Relaxed surfaces of W5Ge3 (I4/mcm)

Miller indices refer to the conventional cell with roughly a = 9.9 Å, c = 5.1 Å. A slab's termination, or an adsorbate's site, needn't be the most stable one. Unless it was free, the lattice is the bulk crystal's, which may come from another functional.

A (110) slab (24 Ge and 40 W atoms), relaxed in r2SCAN:
64
Lattice="7.3832 0 0 -3.4027 9.4294 0 0 0 28.6298" pbc="T T F"
Ge -0.404 1.195 7.415
Ge -2.869 8.159 7.45
Ge 3.31 1.191 8.244
Ge 1.501 5.89 8.201
W 2.072 8.716 8.536
W 1.049 3.011 8.58
W -0.469 7.878 8.593
W 3.46 3.929 8.677
W 1.087 0.375 9.512
W 5.494 2.033 9.49
W -0.634 5.103 9.546
W 3.784 6.599 9.465
W 3.675 0.001 10.808
W 2.832 2.339 10.848
Ge 4.684 4.31 10.843
W 2.011 4.731 10.817
W 1.182 7.068 10.797
Ge -1.518 7.406 10.822
Ge 2.95 9.084 10.844
Ge 0.19 2.752 10.895
W 1.027 0.356 12.225
W 5.506 1.988 12.191
W -0.664 5.095 12.195
W 3.828 6.684 12.171
Ge 3.272 1.169 13.202
W 3.677 3.998 13.215
Ge 1.575 5.9 13.185
W -0.543 7.789 13.187
W 2 8.707 13.224
W 1.128 3.089 13.268
Ge 6.953 1.185 14.321
Ge 6.095 3.532 14.319
Ge -2.114 5.897 14.311
Ge -2.972 8.244 14.309
W 1.981 0.722 15.406
W 4.523 1.64 15.443
Ge 2.406 3.53 15.445
W 0.304 5.431 15.414
W 2.853 6.341 15.362
Ge 0.708 8.261 15.428
W 4.644 4.334 16.434
W -1.525 7.441 16.439
W 2.954 9.074 16.405
W 0.153 2.745 16.459
Ge 3.79 6.677 17.735
W 3.708 -0.001 17.822
Ge 1.03 0.345 17.786
Ge 5.499 2.024 17.807
W 2.799 2.361 17.833
W 1.969 4.698 17.812
Ge -0.704 5.119 17.786
W 1.148 7.09 17.782
W 4.615 4.326 19.084
W -1.514 7.396 19.14
W 2.893 9.054 19.117
W 0.197 2.831 19.165
W 4.449 1.552 20.036
W 0.52 5.501 19.953
W 2.932 6.418 20.05
W 1.908 0.714 20.094
Ge 2.479 3.539 20.428
Ge 0.671 8.238 20.386
Ge 6.849 1.27 21.18
Ge 4.385 8.235 21.214

A (110) slab (12 Ge and 20 W atoms), relaxed in r2SCAN with the first 12 atoms held:
32
Lattice="5.0123 0 0 2.5061 6.9449 0 0 0 27.5516" pbc="T T F"
W 5.012 1.078 12.195
W 5.012 5.867 12.195
W 2.506 2.12 13.237
Ge 5.012 3.472 13.196
W 2.506 4.825 13.237
Ge 1.253 0 14.315
Ge 3.759 0 14.315
W 5.012 2.12 15.393
Ge 2.506 3.472 15.433
W 5.012 4.825 15.393
W 2.506 1.078 16.435
W 2.506 5.867 16.435
Ge 1.253 0 7.378
Ge 3.759 0 7.378
Ge 5.012 3.472 8.273
W 2.506 2.112 8.545
W 2.506 4.832 8.545
W 5.012 1.129 9.509
W 5.012 5.816 9.509
W 3.773 3.472 10.822
W 6.252 3.472 10.822
Ge 2.506 1.11 10.857
Ge 2.506 5.835 10.857
Ge 5.012 1.087 17.768
W 1.263 3.472 17.81
W 3.749 3.472 17.81
Ge 5.012 5.858 17.768
W 2.506 1.117 19.113
W 2.506 5.828 19.113
W 5.012 2.216 19.987
W 5.012 4.729 19.987
Ge 2.506 3.472 20.445

A (100) slab (18 Ge and 30 W atoms), relaxed in r2SCAN:
48
Lattice="5.0123 0 0 0 9.8215 0 0 0 29.8601" pbc="T T F"
W 2.506 0.738 7.789
W 0 9.083 7.789
Ge 0 1.857 8.101
Ge 2.506 7.965 8.101
W 2.506 2.645 9.414
W 0 7.177 9.414
Ge 1.253 4.911 9.746
Ge 3.759 4.911 9.746
W 1.253 0 10.04
W 3.759 0 10.04
W 0 2.634 10.745
W 2.506 7.188 10.745
Ge 2.506 1.675 11.732
Ge 0 8.146 11.732
W 2.506 4.245 12.211
W 0 5.576 12.211
W 0 0.758 12.684
W 2.506 9.063 12.684
Ge 0 3.257 13.257
Ge 2.506 6.564 13.257
W 2.506 2.278 14.2
W 0 7.543 14.2
Ge 1.253 0 14.93
Ge 3.759 0 14.93
W 1.253 4.911 14.93
W 3.759 4.911 14.93
W 0 2.278 15.66
W 2.506 7.543 15.66
Ge 2.506 3.257 16.603
Ge 0 6.564 16.603
W 2.506 0.758 17.176
W 0 9.063 17.176
W 0 4.245 17.649
W 2.506 5.576 17.649
Ge 0 1.675 18.128
Ge 2.506 8.146 18.128
W 2.506 2.634 19.115
W 0 7.188 19.115
W 1.253 0 19.82
W 3.759 0 19.82
Ge 1.253 4.911 20.114
Ge 3.759 4.911 20.114
W 0 2.645 20.446
W 2.506 7.177 20.446
Ge 2.506 1.857 21.759
Ge 0 7.965 21.759
W 0 0.738 22.071
W 2.506 9.083 22.071

A (101) slab (18 Ge and 30 W atoms), relaxed in r2SCAN:
48
Lattice="7.3832 0 0 0.8507 7.3341 0 0 0 27.4638" pbc="T T F"
Ge 5.191 2.415 7.745
Ge 1.152 1.127 7.773
W 3.625 0.308 7.91
Ge 7.941 4.842 7.872
W 5.356 5.042 8.088
W 2.779 3.219 8.301
W 6.242 0.023 8.524
W 2.672 5.988 8.958
W 7.118 2.796 9.612
W 4.578 3.908 10.217
Ge 4.944 6.557 10.201
W 2.856 1.511 10.284
Ge 0.506 0.418 10.383
W 7.244 5.454 10.518
Ge 1.883 3.895 10.71
W 5.363 1.259 11.198
W 2.829 6.027 11.859
Ge 6.322 3.426 12.207
W 0.992 1.922 12.557
W 3.686 3.28 12.588
Ge 7.811 6.955 12.608
W 5.367 5.757 12.742
Ge 3.259 0.678 12.969
W 0.999 4.422 13.419
W 5.534 1.397 14.045
Ge 3.274 5.14 14.494
W 1.166 0.062 14.721
W 2.846 2.538 14.876
W 5.54 3.897 14.907
Ge 6.956 6.198 14.856
Ge 7.594 2.392 15.257
W 4.554 7.125 15.605
W 1.169 4.56 16.265
Ge 4.649 1.924 16.754
W 6.672 0.365 16.946
Ge 6.027 5.401 17.081
W 1.954 1.911 17.246
W 3.677 4.308 17.18
Ge 2.439 6.595 17.262
W 6.798 3.023 17.852
W 4.711 7.164 18.506
W 7.673 5.796 18.94
W 3.753 2.6 19.163
W 1.176 0.777 19.376
Ge 5.974 0.977 19.592
W 2.907 5.51 19.554
Ge 1.341 3.404 19.719
Ge 5.381 4.691 19.691

A (112) slab (30 Ge and 50 W atoms), relaxed in r2SCAN:
80
Lattice="7.3832 0 0 0 13.8898 0 0 0 26.5267" pbc="T T F"
W 5.946 3.472 7.589
Ge 2.87 10.417 7.711
Ge 5.081 0.971 7.826
Ge 5.081 5.974 7.826
W 2.678 1.991 8.168
W 2.678 4.954 8.168
Ge 1.085 7.067 8.168
Ge 1.085 13.768 8.168
W 3.548 8.012 8.418
W 3.548 12.823 8.418
W 6.187 7.935 9.226
Ge 7.115 10.417 9.245
W 6.187 12.899 9.226
W 7.101 1.988 9.29
W 7.101 4.957 9.29
W 4.495 3.472 9.541
W 4.613 10.417 9.597
W 1.84 9.083 10.086
W 1.84 11.752 10.086
Ge 1.714 3.472 10.175
W 2.804 1.129 10.482
W 2.804 5.816 10.482
Ge 0.482 0.007 10.881
Ge 0.482 6.938 10.881
Ge 4.105 8.049 10.958
Ge 4.105 12.785 10.958
W 5.379 1.119 11.364
W 5.379 5.826 11.364
Ge 6.328 3.472 11.584
W 6.396 9.078 11.729
W 6.396 11.757 11.729
W 3.705 10.417 12.023
W 3.675 3.472 12.067
W 0.976 2.144 12.497
W 0.976 4.8 12.497
Ge 1.087 10.417 12.455
W 1.984 8.033 12.845
W 1.984 12.801 12.845
Ge 3.266 1.128 13.263
Ge 3.266 5.817 13.263
Ge 6.958 6.95 13.263
Ge 6.958 13.885 13.263
W 4.549 8.033 13.681
W 4.549 12.801 13.681
W 5.556 2.144 14.029
W 5.556 4.8 14.029
Ge 5.445 10.417 14.072
W 2.858 3.472 14.459
W 2.828 10.417 14.504
W 0.137 9.078 14.798
W 0.137 11.757 14.798
Ge 0.205 3.472 14.942
W 1.154 1.119 15.162
W 1.154 5.826 15.162
Ge 6.05 0.007 15.645
Ge 6.05 6.938 15.645
Ge 2.427 8.049 15.569
Ge 2.427 12.785 15.569
W 3.728 1.129 16.044
W 3.728 5.816 16.044
Ge 4.818 3.472 16.352
W 4.692 9.083 16.441
W 4.692 11.752 16.441
W 1.919 10.417 16.93
W 2.038 3.472 16.986
W 6.815 1.988 17.237
W 6.815 4.957 17.237
W 0.345 7.935 17.3
Ge 6.801 10.417 17.282
W 0.345 12.899 17.3
W 2.985 8.012 18.109
W 2.985 12.823 18.109
W 3.855 1.991 18.359
W 3.855 4.954 18.359
Ge 5.448 7.067 18.359
Ge 5.448 13.768 18.359
Ge 1.452 0.971 18.701
Ge 1.452 5.974 18.701
Ge 3.662 10.417 18.815
W 0.587 3.472 18.938

A (001) slab (30 Ge and 50 W atoms), relaxed in r2SCAN:
80
Lattice="9.8215 0 0 0 9.8215 0 0 0 27.2707" pbc="T T F"
Ge 4.911 4.911 7.327
W 0 4.911 7.537
Ge 1.824 3.089 7.741
Ge 7.998 6.732 7.741
Ge 6.677 1.674 8.559
Ge 3.145 8.148 8.559
W 7.216 4.346 8.725
W 2.606 5.475 8.725
W 9.327 2.388 8.769
W 0.495 7.433 8.769
W 2.269 0.835 8.892
W 4.192 2.695 8.86
W 5.63 7.126 8.86
W 7.552 8.986 8.892
Ge 0 0 9.606
W 4.911 0 9.638
W 0 4.911 9.873
Ge 4.911 4.911 9.876
W 7.562 0.731 11.145
W 0.725 2.31 11.14
W 5.666 2.617 11.145
Ge 8.153 3.233 11.11
W 2.597 4.193 11.127
W 7.224 5.629 11.127
Ge 1.669 6.589 11.11
W 4.155 7.204 11.145
W 9.097 7.512 11.14
W 2.26 9.09 11.145
Ge 3.25 1.674 11.152
Ge 6.571 8.147 11.152
Ge 0 0 12.333
W 4.911 0 12.287
W 0 4.911 12.407
Ge 4.911 4.911 12.38
W 2.262 0.745 13.635
Ge 6.555 1.631 13.635
W 9.058 2.249 13.635
W 4.176 2.641 13.635
Ge 1.659 3.251 13.635
W 7.171 4.151 13.635
W 2.65 5.67 13.635
Ge 8.162 6.57 13.635
W 5.646 7.181 13.635
W 0.763 7.572 13.635
Ge 3.266 8.19 13.635
W 7.56 9.076 13.635
Ge 0 0 14.937
W 0 4.911 14.863
Ge 4.911 4.911 14.891
W 4.911 0 14.983
W 7.562 0.731 16.126
Ge 3.25 1.674 16.119
W 0.725 2.31 16.131
W 5.666 2.617 16.126
W 2.597 4.193 16.144
W 7.224 5.629 16.144
W 4.155 7.204 16.126
W 9.097 7.512 16.131
Ge 6.571 8.147 16.119
W 2.26 9.09 16.126
Ge 8.153 3.233 16.161
Ge 1.669 6.589 16.161
W 0 4.911 17.397
Ge 4.911 4.911 17.394
W 4.911 0 17.633
Ge 0 0 17.664
W 2.269 0.835 18.378
W 4.192 2.695 18.411
W 5.63 7.126 18.411
W 7.552 8.986 18.378
W 9.327 2.388 18.501
W 7.216 4.346 18.546
W 2.606 5.475 18.546
W 0.495 7.433 18.501
Ge 6.677 1.674 18.711
Ge 3.145 8.148 18.711
Ge 1.824 3.089 19.53
Ge 7.998 6.732 19.53
W 0 4.911 19.733
Ge 4.911 4.911 19.944

A (321) slab (30 Ge and 50 W atoms), relaxed in r2SCAN:
80
Lattice="7.3832 0 0 3.1299 13.6806 0 0 0 25.9762" pbc="T T F"
Ge 8.414 10.955 7.033
Ge 3.226 4.15 7.346
Ge 6.268 6.458 7.515
Ge 4.971 13.654 7.59
Ge 4.819 8.576 7.741
W 5.923 11.077 8.015
W 7.669 13.143 7.968
W 1.103 2.747 8.077
W 7.395 8.821 8.086
Ge 6.215 1.524 8.185
W 8.58 5.55 8.472
W 2.653 9.728 8.497
W 5.467 4.212 8.695
W 10.181 12.367 8.651
W 3.625 1.697 8.789
W 3.764 6.369 8.837
Ge 9.042 7.803 9.734
W 2.861 3.752 10.014
Ge 4.515 10.498 10.024
W 5.922 12.803 10.011
W 0.917 1.372 10.153
Ge 7.54 4.092 10.229
W 6.642 6.891 10.209
W 5.443 0.001 10.424
W 6.949 9.624 10.496
W 5.498 2.78 10.948
Ge 4.633 5.502 11.05
W 3.837 8.194 11.055
W 9.43 10.405 11.155
Ge 3.548 12.606 11.178
W 1.956 5.722 11.29
Ge 3.253 1.534 11.382
Ge 7.335 11.978 11.973
Ge 6.944 0.992 12.416
W 1.16 3.177 12.431
W 8.508 7.843 12.375
Ge 5.891 8.233 12.55
W 6.73 5.448 12.562
W 5.032 10.917 12.62
W 3.683 3.978 12.901
W 1.999 0.084 13.075
W 3.78 6.826 13.356
Ge 2.921 9.51 13.426
W 9.465 12.294 13.414
W 4.522 0.885 13.545
Ge 6.121 3.07 13.56
W 7.687 9.9 13.601
Ge 1.477 5.764 14.003
Ge 2.429 2.528 14.594
W 6.855 12.02 14.686
Ge 5.264 5.137 14.798
W 6.765 7.338 14.822
W 4.975 9.549 14.921
Ge 4.179 12.24 14.926
W 7.567 1.282 15.028
W 1.863 8.119 15.48
W 7.622 4.061 15.552
Ge 8.655 13.651 15.747
W 4.765 2.69 15.823
W 9.553 10.852 15.767
W 2.821 0.31 15.962
W 2.889 4.94 15.965
Ge 4.296 7.245 15.952
Ge 7.153 9.94 16.242
W 5.047 11.373 17.139
W 2.057 2.365 17.188
W 6.014 5.376 17.325
W 3.345 13.53 17.281
W 6.159 8.015 17.479
W 7.615 12.193 17.504
Ge 6.85 2.538 17.791
W 4.579 1.315 17.899
W 8.8 8.922 17.89
W 1.142 4.599 18.008
W 2.889 6.665 17.961
Ge 3.993 9.167 18.235
Ge 3.841 4.088 18.386
Ge 9.927 11.285 18.462
Ge 5.586 13.593 18.63
Ge 7.781 6.787 18.943
